Relaxed surfaces of TaVO4 (P21212)

Miller indices refer to the conventional cell with roughly a = 5.0 Å, b = 4.6 Å, c = 5.6 Å. A slab's termination, or an adsorbate's site, needn't be the most stable one. Unless it was free, the lattice is the bulk crystal's, which may come from another functional.

A (011) slab (48 O, 12 Ta and 12 V atoms), relaxed in r2SCAN+rVV10:
72
Lattice="5.0771 0 0 0 14.4691 0 0 0 24.524" pbc="T T F"
O 1.523 1.221 7.51
O 3.535 4.769 7.479
O 1.524 8.455 7.51
O 3.535 12.003 7.479
O 0.84 5.812 8.241
O 0.84 13.046 8.241
O 4.209 2.172 8.277
V 5.014 3.878 8.302
O 4.209 9.406 8.277
V 5.014 11.112 8.302
Ta 0.157 0.452 8.429
Ta 0.157 7.687 8.429
O 1.695 3.47 9.039
Ta 2.603 5.257 9.002
O 3.333 7.086 8.964
O 1.695 10.705 9.039
Ta 2.603 12.491 9.002
O 3.333 14.321 8.964
V 2.54 1.727 9.216
V 2.54 8.962 9.216
O 4.185 4.517 9.998
O 4.185 11.752 9.998
O 0.877 0.86 10.061
O 0.877 8.095 10.061
O 1.648 5.504 10.915
O 1.648 12.739 10.915
O 3.384 1.902 11.028
O 3.384 9.137 11.028
V 5.027 1.092 11.836
Ta 0.067 4.789 11.766
V 5.027 8.327 11.836
Ta 0.067 12.024 11.766
O 0.826 2.971 11.905
O 4.226 6.576 11.852
O 0.826 10.205 11.905
O 4.226 13.81 11.852
O 3.365 4.209 12.619
O 3.365 11.443 12.619
O 1.687 0.603 12.672
V 2.489 6.087 12.688
O 1.687 7.838 12.672
V 2.489 13.321 12.688
Ta 2.606 2.39 12.758
Ta 2.606 9.625 12.758
O 0.845 5.277 13.496
O 0.845 12.512 13.497
O 4.186 1.675 13.609
O 4.186 8.91 13.609
O 1.646 2.662 14.527
O 3.415 6.319 14.463
O 1.646 9.897 14.526
O 3.415 13.554 14.463
V 0.001 5.452 15.308
V 0.001 12.687 15.308
Ta 0.064 1.923 15.522
O 4.234 3.709 15.485
Ta 0.064 9.157 15.522
O 4.234 10.944 15.485
O 0.794 0.093 15.56
O 0.794 7.328 15.56
Ta 2.696 6.727 16.095
Ta 2.696 13.962 16.095
V 2.476 3.301 16.222
O 1.67 5.008 16.247
V 2.476 10.536 16.222
O 1.67 12.242 16.247
O 3.379 1.368 16.283
O 3.379 8.602 16.283
O 0.997 2.411 17.045
O 4.062 5.959 17.014
O 0.997 9.645 17.045
O 4.062 13.193 17.014

A (101) slab (48 O, 12 Ta and 12 V atoms), relaxed in r2SCAN+rVV10:
72
Lattice="4.5929 0 0 0 15.1024 0 0 0 25.8677" pbc="T T F"
O 0.62 5.897 7.376
O 0.62 13.449 7.376
O 3.377 2.847 8.084
O 3.377 10.398 8.084
V 4.551 4.3 8.178
V 4.551 11.852 8.178
O 1.211 1.105 8.362
O 1.211 8.656 8.362
Ta 0.195 7.07 8.784
Ta 0.195 14.621 8.784
O 3.43 5.576 9.085
O 3.43 13.127 9.085
O 1.249 3.847 9.409
O 1.249 11.398 9.409
Ta 2.37 2.144 9.489
Ta 2.37 9.695 9.489
O 3.537 0.628 9.903
O 3.537 8.179 9.903
O 1.12 6.577 10.278
O 1.12 14.128 10.278
V 2.356 5.038 10.554
V 2.356 12.589 10.554
O 3.384 3.303 10.866
O 3.384 10.854 10.866
O 1.089 1.764 11.168
O 1.089 9.315 11.168
V 4.584 0.061 11.702
V 4.584 7.612 11.702
O 3.357 6.098 11.892
O 3.357 13.649 11.892
O 1.268 4.505 12.191
O 1.268 12.056 12.191
Ta 0.078 2.937 12.319
Ta 0.078 10.488 12.319
O 3.555 1.322 12.807
O 3.555 8.873 12.807
O 1.259 7.212 13.061
O 1.258 14.763 13.061
Ta 2.374 5.597 13.549
Ta 2.374 13.149 13.549
O 3.565 4.029 13.677
O 3.565 11.58 13.677
O 1.06 2.436 13.976
O 1.06 9.987 13.976
V 2.288 0.922 14.165
V 2.288 8.473 14.165
O 3.386 6.77 14.7
O 3.386 14.321 14.7
O 1.087 5.231 15.002
O 1.087 12.783 15.002
V 0.06 3.497 15.314
V 0.06 11.048 15.314
O 3.417 1.957 15.59
O 3.417 9.508 15.59
O 1.241 0.355 15.964
O 1.241 7.907 15.965
Ta 0.073 6.39 16.378
Ta 0.073 13.941 16.378
O 3.546 4.687 16.459
O 3.546 12.238 16.459
O 1.133 2.958 16.783
O 1.133 10.509 16.783
Ta 2.491 1.464 17.084
Ta 2.491 9.015 17.084
O 3.507 7.429 17.506
O 3.507 14.98 17.506
V 2.255 4.234 17.689
V 2.254 11.785 17.689
O 1.081 5.687 17.784
O 1.081 13.239 17.784
O 2.916 2.637 18.492
O 2.916 10.188 18.492

A (111) slab (64 O, 16 Ta and 16 V atoms), relaxed in r2SCAN+rVV10 with the first 40 atoms held:
96
Lattice="6.8463 0 0 -0.6839 13.0912 0 0 0 26.1844" pbc="T T F"
O 2.981 2.862 10.958
O 6.062 9.408 10.958
Ta 6.504 5.983 11.301
Ta 2.739 12.529 11.301
V 4.964 2.81 11.362
V 1.199 9.356 11.362
O 0.1 2.476 11.593
O 3.182 9.021 11.593
O 4.892 0.768 11.7
O 1.127 7.314 11.7
V 1.541 3.735 11.925
V 4.622 10.281 11.925
Ta 0 0.563 11.987
Ta 3.081 7.108 11.987
O 1.954 0.403 12.3
O 5.035 6.948 12.3
O 2.878 5.181 12.565
O 5.96 11.727 12.565
O 0.203 4.967 12.917
O 3.284 11.512 12.917
O 4.738 3.112 13.267
O 0.973 9.657 13.267
O 2.108 2.869 13.665
O 5.189 9.415 13.665
O 6.746 1.09 13.867
O 2.981 7.635 13.867
Ta 3.423 4.211 14.209
Ta -0.342 10.756 14.209
V 1.883 1.038 14.271
V 4.964 7.584 14.271
O 3.865 0.703 14.501
O 0.1 7.249 14.501
O 4.892 5.541 14.609
O 1.127 12.087 14.609
V 5.306 1.963 14.834
V 1.541 8.508 14.834
Ta 0 5.336 14.895
Ta 3.081 11.881 14.895
O 1.954 5.176 15.209
O 5.035 11.721 15.209
O 1.072 0.097 7.566
O 4.154 6.643 7.566
O 1.486 6.433 7.85
O 4.568 12.978 7.85
O 6.229 4.663 8.161
O 2.464 11.209 8.161
O 3.227 4.121 8.435
O -0.538 10.666 8.435
Ta 6.587 0.966 8.497
V 1.156 4.589 8.453
Ta 2.821 7.511 8.497
V 4.238 11.135 8.453
O 1.189 2.517 8.589
O 4.27 9.063 8.589
V 4.802 5.361 8.863
V 1.037 11.906 8.863
Ta 3.076 2.36 9.19
Ta 6.157 8.905 9.19
O 5.026 2.184 9.284
O 1.261 8.73 9.284
O 2.91 0.392 9.643
O 5.991 6.937 9.643
O 0.223 0.037 10.049
O 3.304 6.583 10.049
O 1.014 4.857 10.373
O 4.095 11.402 10.373
O 5.205 4.636 10.733
O 1.44 11.182 10.733
O 6.583 3.446 15.457
O 2.818 9.991 15.457
O 3.906 3.141 15.822
O 0.141 9.687 15.822
O 1.579 1.392 16.157
O 4.66 7.938 16.157
O 5.821 1.157 16.556
O 2.056 7.702 16.556
O -0.068 5.871 16.812
O 3.013 12.417 16.812
V 1.915 5.901 17.093
V 4.996 12.446 17.093
Ta 0.285 2.551 17.328
Ta 3.367 9.097 17.328
V 2.151 0.31 17.634
O 3.794 5.425 17.65
V 5.233 6.855 17.634
O 0.029 11.971 17.65
Ta 3.759 3.382 17.674
O 1.769 3.873 17.672
Ta -0.006 9.928 17.674
O 4.85 10.418 17.672
O 5.607 3.429 18.165
O 1.842 9.974 18.165
O 3.357 1.695 18.317
O -0.408 8.241 18.317
O 0.755 1.361 18.615
O 3.837 7.907 18.615

A (102) slab (80 O, 20 Ta and 20 V atoms), relaxed in r2SCAN+rVV10:
120
Lattice="4.5929 0 0 0 23.182 0 0 0 26.3672" pbc="T T F"
O 0.705 0.916 7.295
O 1.742 6.603 7.288
O 0.705 12.507 7.295
O 1.742 18.194 7.288
O 1.245 3.817 7.49
O 1.245 15.408 7.49
O 1.039 9.57 7.609
O 1.039 21.161 7.609
V 2.132 8.268 8.167
V 2.132 19.859 8.167
Ta 0.182 2.359 8.321
V 0.083 10.948 8.296
Ta 0.182 13.95 8.321
V 0.083 22.539 8.296
Ta 2.152 5.199 8.438
Ta 2.152 16.79 8.438
O 3.572 3.893 8.942
O 3.572 15.484 8.942
O 3.476 1.021 9.045
O 3.477 12.612 9.045
O 3.428 6.727 9.108
O 3.329 9.634 9.113
O 3.428 18.318 9.108
O 3.329 21.225 9.113
O 1.117 2.43 9.905
O 1.044 5.367 9.934
O 1.205 11.144 9.933
O 1.117 14.021 9.905
O 1.044 16.958 9.934
O 1.205 22.735 9.933
O 1.238 8.212 9.961
O 1.238 19.803 9.961
V 2.37 1.041 10.575
V 2.37 12.632 10.575
Ta 4.482 6.933 10.707
Ta 2.281 9.747 10.728
Ta 4.482 18.524 10.707
Ta 2.281 21.338 10.728
V 4.557 3.87 10.881
V 4.557 15.461 10.881
O 3.507 5.423 11.528
O 3.507 17.014 11.528
O 3.351 2.494 11.55
O 3.497 8.319 11.583
O 3.387 11.147 11.56
O 3.351 14.085 11.55
O 3.497 19.91 11.583
O 3.387 22.738 11.56
O 1.236 3.935 12.322
O 1.236 15.526 12.322
O 1.275 1.065 12.389
O 1.017 6.833 12.355
O 1.047 9.77 12.375
O 1.275 12.656 12.389
O 1.017 18.424 12.355
O 1.047 21.361 12.375
V 2.273 5.551 13.016
V 2.273 17.142 13.016
Ta 0.029 11.267 13.149
Ta 0.029 22.858 13.149
Ta 2.326 2.548 13.218
Ta 2.326 14.139 13.218
V 4.57 8.264 13.351
V 4.57 19.855 13.351
O 3.571 1.158 13.978
O 3.344 4.045 13.993
O 3.313 6.982 14.013
O 3.533 9.88 14.045
O 3.571 12.749 13.978
O 3.344 15.636 13.993
O 3.313 18.573 14.013
O 3.533 21.471 14.045
O 1.091 2.668 14.807
O 1.2 5.496 14.784
O 1.21 8.392 14.839
O 1.054 11.321 14.817
O 1.091 14.259 14.807
O 1.2 17.087 14.784
O 1.21 19.983 14.839
O 1.054 22.912 14.817
V 2.26 9.944 15.486
V 2.26 21.535 15.486
Ta 4.577 4.068 15.639
Ta 4.577 15.659 15.639
Ta 2.185 6.882 15.66
Ta 2.185 18.473 15.66
V 0.074 1.183 15.792
V 0.074 12.774 15.792
O 3.502 2.671 16.434
O 3.534 5.603 16.406
O 3.34 8.448 16.434
O 3.502 14.262 16.434
O 3.534 17.194 16.406
O 3.34 20.039 16.434
O 3.414 11.385 16.462
O 3.414 22.976 16.462
O 1.18 1.203 17.322
O 1.032 4.181 17.254
O 1.131 7.088 17.259
O 1.18 12.794 17.322
O 1.032 15.772 17.254
O 1.131 18.679 17.259
O 1.276 9.921 17.425
O 1.276 21.512 17.425
Ta 4.449 8.616 17.929
Ta 4.449 20.207 17.929
Ta 2.478 11.456 18.047
Ta 2.478 23.047 18.047
V 2.38 2.867 18.071
V 2.38 14.458 18.071
V 4.428 5.547 18.2
V 4.428 17.138 18.2
O 3.335 4.245 18.758
O 3.335 15.836 18.758
O 3.541 9.998 18.877
O 3.541 21.589 18.877
O 3.001 1.308 19.072
O 4.039 7.212 19.079
O 3.001 12.899 19.072
O 4.039 18.803 19.079

A (011) slab with H added as an adsorbate (1 H, 48 O, 12 Ta and 12 V atoms, net moment 1 μB), relaxed in r2SCAN+rVV10 with the first 48 atoms held:
73
Lattice="5.0771 0 0 0 14.4691 0 0 0 24.524" pbc="T T F"
O 3.535 4.769 6.23
O 3.535 12.003 6.23
O 1.524 1.221 6.26
O 1.523 8.455 6.26
O 4.209 2.172 7.027
O 0.84 5.812 6.991
O 4.209 9.406 7.027
O 0.84 13.046 6.991
V 5.014 3.878 7.052
V 5.014 11.112 7.052
Ta 0.157 0.452 7.179
Ta 0.157 7.687 7.179
O 3.333 7.087 7.714
O 3.333 14.321 7.714
O 1.695 3.47 7.789
Ta 2.603 5.257 7.752
O 1.695 10.705 7.789
Ta 2.603 12.491 7.752
V 2.54 1.727 7.966
V 2.54 8.962 7.966
O 4.185 4.517 8.748
O 4.185 11.752 8.748
O 0.877 0.86 8.811
O 0.877 8.095 8.811
O 1.648 5.504 9.665
O 1.648 12.738 9.665
O 3.384 1.902 9.778
O 3.384 9.137 9.778
Ta 0.067 4.789 10.516
Ta 0.067 12.024 10.516
V 5.027 1.092 10.586
O 4.226 6.576 10.603
V 5.027 8.327 10.586
O 4.226 13.81 10.603
O 0.826 2.971 10.655
O 0.826 10.205 10.655
O 1.687 0.604 11.422
O 3.365 4.209 11.369
V 2.489 6.087 11.438
O 1.687 7.838 11.422
O 3.365 11.443 11.369
V 2.489 13.322 11.438
Ta 2.606 2.39 11.508
Ta 2.606 9.625 11.508
O 0.845 5.277 12.246
O 0.845 12.512 12.247
O 4.186 1.675 12.359
O 4.186 8.91 12.359
O 3.4 6.32 13.211
O 3.405 13.556 13.242
O 1.65 2.682 13.287
O 1.627 9.908 13.283
V 5.072 5.49 14.052
V 0.07 12.721 14.074
O 4.219 3.728 14.231
O 0.861 0.149 14.291
Ta 0.043 1.991 14.258
O 0.776 7.337 14.318
Ta 0.039 9.203 14.268
O 4.207 10.933 14.341
Ta 2.67 6.733 14.837
Ta 2.621 13.993 14.805
O 3.406 1.348 15.046
V 2.454 3.322 14.991
O 1.642 5.01 15.005
O 3.353 8.587 15.028
V 2.441 10.461 15.011
O 1.769 12.265 15.144
O 0.992 2.414 15.803
O 4.037 5.954 15.759
O 0.968 9.605 15.843
O 4.139 13.319 15.943
H 4.12 12.628 16.609

A (011) slab (48 O, 12 Ta and 12 V atoms), relaxed in r2SCAN+rVV10 with the first 48 atoms held:
72
Lattice="5.0771 0 0 0 14.4691 0 0 0 24.524" pbc="T T F"
O 3.535 4.769 6.23
O 3.535 12.003 6.23
O 1.524 1.221 6.26
O 1.523 8.455 6.26
O 4.209 2.172 7.027
O 0.84 5.812 6.991
O 4.209 9.406 7.027
O 0.84 13.046 6.991
V 5.014 3.878 7.052
V 5.014 11.112 7.052
Ta 0.157 0.452 7.179
Ta 0.157 7.687 7.179
O 3.333 7.087 7.714
O 3.333 14.321 7.714
O 1.695 3.47 7.789
Ta 2.603 5.257 7.752
O 1.695 10.705 7.789
Ta 2.603 12.491 7.752
V 2.54 1.727 7.966
V 2.54 8.962 7.966
O 4.185 4.517 8.748
O 4.185 11.752 8.748
O 0.877 0.86 8.811
O 0.877 8.095 8.811
O 1.648 5.504 9.665
O 1.648 12.738 9.665
O 3.384 1.902 9.778
O 3.384 9.137 9.778
Ta 0.067 4.789 10.516
Ta 0.067 12.024 10.516
V 5.027 1.092 10.586
O 4.226 6.576 10.603
V 5.027 8.327 10.586
O 4.226 13.81 10.603
O 0.826 2.971 10.655
O 0.826 10.205 10.655
O 1.687 0.604 11.422
O 3.365 4.209 11.369
V 2.489 6.087 11.438
O 1.687 7.838 11.422
O 3.365 11.443 11.369
V 2.489 13.322 11.438
Ta 2.606 2.39 11.508
Ta 2.606 9.625 11.508
O 0.845 5.277 12.246
O 0.845 12.512 12.247
O 4.186 1.675 12.359
O 4.186 8.91 12.359
O 3.415 6.317 13.213
O 3.414 13.55 13.213
O 1.647 2.663 13.276
O 1.647 9.896 13.277
V 0.002 5.451 14.058
V 0.003 12.685 14.059
O 4.235 3.708 14.237
O 4.235 10.941 14.239
O 0.795 0.093 14.307
Ta 0.065 1.921 14.271
O 0.795 7.326 14.308
Ta 0.065 9.157 14.272
Ta 2.696 6.726 14.844
Ta 2.696 13.96 14.845
O 3.379 1.366 15.032
V 2.477 3.301 14.971
O 1.671 5.007 14.998
O 3.379 8.6 15.033
V 2.476 10.534 14.973
O 1.672 12.242 15.001
O 0.999 2.409 15.794
O 4.063 5.959 15.765
O 0.998 9.641 15.796
O 4.067 13.196 15.762

A (011) slab (48 O, 12 Ta and 12 V atoms), relaxed in HSE06+D4 with the first 48 atoms held:
72
Lattice="5.0771 0 0 0 14.4691 0 0 0 24.524" pbc="T T F"
O 3.535 4.769 6.23
O 3.535 12.003 6.23
O 1.524 1.221 6.26
O 1.523 8.455 6.26
O 4.209 2.172 7.027
O 0.84 5.812 6.991
O 4.209 9.406 7.027
O 0.84 13.046 6.991
V 5.014 3.878 7.052
V 5.014 11.112 7.052
Ta 0.157 0.452 7.179
Ta 0.157 7.687 7.179
O 3.333 7.087 7.714
O 3.333 14.321 7.714
O 1.695 3.47 7.789
Ta 2.603 5.257 7.752
O 1.695 10.705 7.789
Ta 2.603 12.491 7.752
V 2.54 1.727 7.966
V 2.54 8.962 7.966
O 4.185 4.517 8.748
O 4.185 11.752 8.748
O 0.877 0.86 8.811
O 0.877 8.095 8.811
O 1.648 5.504 9.665
O 1.648 12.738 9.665
O 3.384 1.902 9.778
O 3.384 9.137 9.778
Ta 0.067 4.789 10.516
Ta 0.067 12.024 10.516
V 5.027 1.092 10.586
O 4.226 6.576 10.603
V 5.027 8.327 10.586
O 4.226 13.81 10.603
O 0.826 2.971 10.655
O 0.826 10.205 10.655
O 1.687 0.604 11.422
O 3.365 4.209 11.369
V 2.489 6.087 11.438
O 1.687 7.838 11.422
O 3.365 11.443 11.369
V 2.489 13.322 11.438
Ta 2.606 2.39 11.508
Ta 2.606 9.625 11.508
O 0.845 5.277 12.246
O 0.845 12.512 12.247
O 4.186 1.675 12.359
O 4.186 8.91 12.359
O 3.411 6.311 13.219
O 3.411 13.545 13.219
O 1.654 2.654 13.273
O 1.654 9.888 13.273
V 0.011 5.452 14.057
V 0.012 12.686 14.057
O 4.25 3.688 14.239
O 4.25 10.922 14.239
O 0.806 0.086 14.299
Ta 0.067 1.918 14.263
O 0.806 7.321 14.299
Ta 0.067 9.152 14.263
Ta 2.696 6.722 14.842
Ta 2.696 13.957 14.842
O 3.391 1.363 15.026
V 2.485 3.293 14.966
O 1.685 5.012 15.001
O 3.391 8.597 15.026
V 2.485 10.527 14.966
O 1.685 12.246 15.001
O 4.071 5.967 15.744
O 4.071 13.202 15.744
O 1.014 2.392 15.772
O 1.014 9.626 15.772

A (011) slab with H added as an adsorbate (1 H, 48 O, 12 Ta and 12 V atoms, net moment 1 μB), relaxed in HSE06+D4 with the first 48 atoms held:
73
Lattice="5.0771 0 0 0 14.4691 0 0 0 24.524" pbc="T T F"
O 3.535 4.769 6.23
O 3.535 12.003 6.23
O 1.524 1.221 6.26
O 1.523 8.455 6.26
O 4.209 2.172 7.027
O 0.84 5.812 6.991
O 4.209 9.406 7.027
O 0.84 13.046 6.991
V 5.014 3.878 7.052
V 5.014 11.112 7.052
Ta 0.157 0.452 7.179
Ta 0.157 7.687 7.179
O 3.333 7.087 7.714
O 3.333 14.321 7.714
O 1.695 3.47 7.789
Ta 2.603 5.257 7.752
O 1.695 10.705 7.789
Ta 2.603 12.491 7.752
V 2.54 1.727 7.966
V 2.54 8.962 7.966
O 4.185 4.517 8.748
O 4.185 11.752 8.748
O 0.877 0.86 8.811
O 0.877 8.095 8.811
O 1.648 5.504 9.665
O 1.648 12.738 9.665
O 3.384 1.902 9.778
O 3.384 9.137 9.778
Ta 0.067 4.789 10.516
Ta 0.067 12.024 10.516
V 5.027 1.092 10.586
O 4.226 6.576 10.603
V 5.027 8.327 10.586
O 4.226 13.81 10.603
O 0.826 2.971 10.655
O 0.826 10.205 10.655
O 1.687 0.604 11.422
O 3.365 4.209 11.369
V 2.489 6.087 11.438
O 1.687 7.838 11.422
O 3.365 11.443 11.369
V 2.489 13.322 11.438
Ta 2.606 2.39 11.508
Ta 2.606 9.625 11.508
O 0.845 5.277 12.246
O 0.845 12.512 12.247
O 4.186 1.675 12.359
O 4.186 8.91 12.359
O 3.394 6.316 13.218
O 3.38 13.557 13.246
O 1.654 2.678 13.28
O 1.633 9.894 13.284
V 5.075 5.488 14.052
V 0.051 12.738 14.116
O 4.229 3.711 14.231
O 0.885 0.164 14.313
Ta 0.046 1.982 14.256
O 0.782 7.33 14.312
Ta 0.035 9.192 14.26
O 4.201 10.899 14.325
Ta 2.668 6.731 14.836
Ta 2.627 13.985 14.817
O 3.417 1.349 15.042
V 2.463 3.321 14.98
O 1.652 5.019 15.009
O 3.359 8.583 15.028
V 2.454 10.475 14.998
O 1.795 12.271 15.18
O 4.038 5.96 15.743
O 1.003 2.423 15.781
O 0.98 9.607 15.808
O 4.13 13.349 15.985
H 4.1 12.688 16.675
